Relaxed structures: P63/mmc Ti(10-10) on R3m NiS(10-11)

2 cells of Ti(10-10) on 1 of NiS(10-11), with [1-213] along [01-1-1]; the film is strained by +2.1% and −0.2% in the plane and −0.5% along its normal. The learned potential PET-MAD placed the film on the substrate, for up to three pairs of terminations. DFT then relaxed up to 6 Å on each side of the interface, with the rest of the substrate held and the rest of the film rigid, and the same atoms of each slab alone.

The interface (Ni12S12Ti20), relaxed in r2SCAN+rVV10:
44
Lattice="5.5662 0 0 2.492 4.9771 0 0 0 35.84" pbc="T T F"
S 3.323 0.332 6.844
S 6.266 2.148 6.847
Ni 2.624 2.098 7.826
Ni 4.999 3.562 7.825
Ni 4.888 1.089 8.271
S 2.996 4.151 8.604
S 3.109 1.047 9.771
S 5.725 2.662 9.77
Ni 2.255 3.002 10.462
Ni 4.359 4.3 10.459
Ni 4.359 1.95 11.36
S 5.534 0.052 11.626
S 2.447 2.018 12.654
S 5.158 3.691 12.653
Ni 1.286 0.272 13.415
Ni 7.24 3.95 13.416
Ni 3.793 2.873 14.247
S 4.97 0.969 14.489
S 1.836 2.919 15.631
S 4.631 4.646 15.632
Ni 0.727 1.198 16.339
Ni 6.667 4.866 16.339
Ni 3.265 3.732 17.14
S 4.452 1.812 17.45
Ti 2.51 0.344 18.212
Ti 6.633 2.891 18.213
Ti 5.373 0.321 19.109
Ti 3.807 2.858 19.443
Ti 1.725 1.62 20.77
Ti 5.847 4.166 20.771
Ti 4.55 1.658 21.738
Ti 3.035 4.111 21.735
Ti 2.545 0.4 23.373
Ti 6.574 2.888 23.373
Ti 5.328 0.4 24.215
Ti 3.791 2.888 24.215
Ti 1.769 1.636 25.904
Ti 5.798 4.125 25.904
Ti 4.549 1.639 26.712
Ti 3.012 4.128 26.712
Ti 2.536 0.382 28.283
Ti 6.566 2.871 28.283
Ti 5.309 0.384 29.068
Ti 3.772 2.873 29.068

The strained slab of P63/mmc Ti(10-10) alone (Ti20), relaxed in r2SCAN+rVV10:
20
Lattice="5.5662 0 0 2.492 4.9771 0 0 0 24" pbc="T T F"
Ti 2.538 0.422 6.659
Ti 6.551 2.913 6.659
Ti 5.323 0.427 7.462
Ti 3.786 2.918 7.462
Ti 1.772 1.677 9.043
Ti 5.801 4.165 9.045
Ti 4.558 1.677 9.89
Ti 3.021 4.165 9.893
Ti 2.542 0.434 11.576
Ti 6.571 2.923 11.576
Ti 5.325 0.434 12.417
Ti 3.788 2.923 12.417
Ti 1.766 1.671 14.106
Ti 5.795 4.16 14.106
Ti 4.546 1.674 14.914
Ti 3.009 4.162 14.914
Ti 2.533 0.417 16.486
Ti 6.562 2.905 16.486
Ti 5.306 0.418 17.27
Ti 3.769 2.907 17.27
